Computed properties of Pt6Zn2N (P4/mmm)

Pt6Zn2N was modelled from Ni6Zn2N (P4/mmm; itself a constructed crystal) by replacing Ni by Pt.

Our DFT code relaxed the cell in r2SCAN, with our DFT code's soft PAW datasets, plane waves to 500 eV, Gaussian smearing of 0.1 eV. A copy was also relaxed with the hybrid HSE06 (our DFT code), PBEsol (our DFT code) and the machine-learned potential SevenNet-0.

Computing times, on virtual CPUs of a shared AMD EPYC server
Method | k-points | One run
r2SCAN (our DFT code) | 8×8×4 | 55 s on 1 CPU
r2SCAN (VASP) | 8×8×4 | not given
PBEsol (our DFT code) | 8×8×4 | 36 s on 1 CPU
r2SCAN (our DFT code, second run) | 8×8×4 | 37 s on 1 CPU
HSE06 (our DFT code) | 8×8×4 | 56 s on 6 CPUs
SevenNet-0 | n/a | under 1 s on 1 CPU
One run is the wall time to compute the 9-atom cell from scratch, at fixed geometry with those k-points, plus any analysis of its bands, orbitals and charges, which differs between methods.

A machine-learned potential finds that this structure, once disturbed, distorts and gains at least 61 meV per atom. HSE06 tends to make a metal's bands too wide and its moments too large, so a GGA is often nearer to measurement. The density of states is a broadened average over interpolated bands, and can be 20% or more from the value at the Fermi level itself.

Property | r2SCAN | HSE06 | PBEsol | SevenNet-0
Formation energy (eV/atom) | 0.032 | −0.051 | 0.047 | −0.029
Volume per atom (Å³) | 14.51 | 14.43 | 14.25 | 14.05
Bulk modulus (GPa) | n/a | n/a | 224 | 280
Density of states at E_F (states/eV per atom) | 0.48 | 0.32 | 0.50 | n/a
Shear modulus (GPa) | n/a | n/a | 39 | 54
Debye temperature from elasticity (K) | n/a | n/a | 210 | 247
Highest phonon at Γ (cm⁻¹) | n/a | n/a | 477 | 619

It has no band gap in r2SCAN, and the states at the Fermi level are mainly Pt d. It has none in HSE06 either.

At 0 K, PBEsol finds no imaginary vibration at the zone centre, though SevenNet-0 finds a vibration that is very soft or unstable. In r2SCAN it is unstable against its elements.

{"space_group": "P4/mmm (No. 123)", "abc_angstrom": [4.058, 4.058, 7.93], "angles": [90, 90, 90], "sites": [["N", "1a", 0, 0, 0], ["Pt", "2e", 0, 0.5, 0.5], ["Pt", "2f", 0, 0.5, 0], ["Pt", "2g", 0, 0, 0.2652], ["Zn", "2h", 0.5, 0.5, 0.2733]]}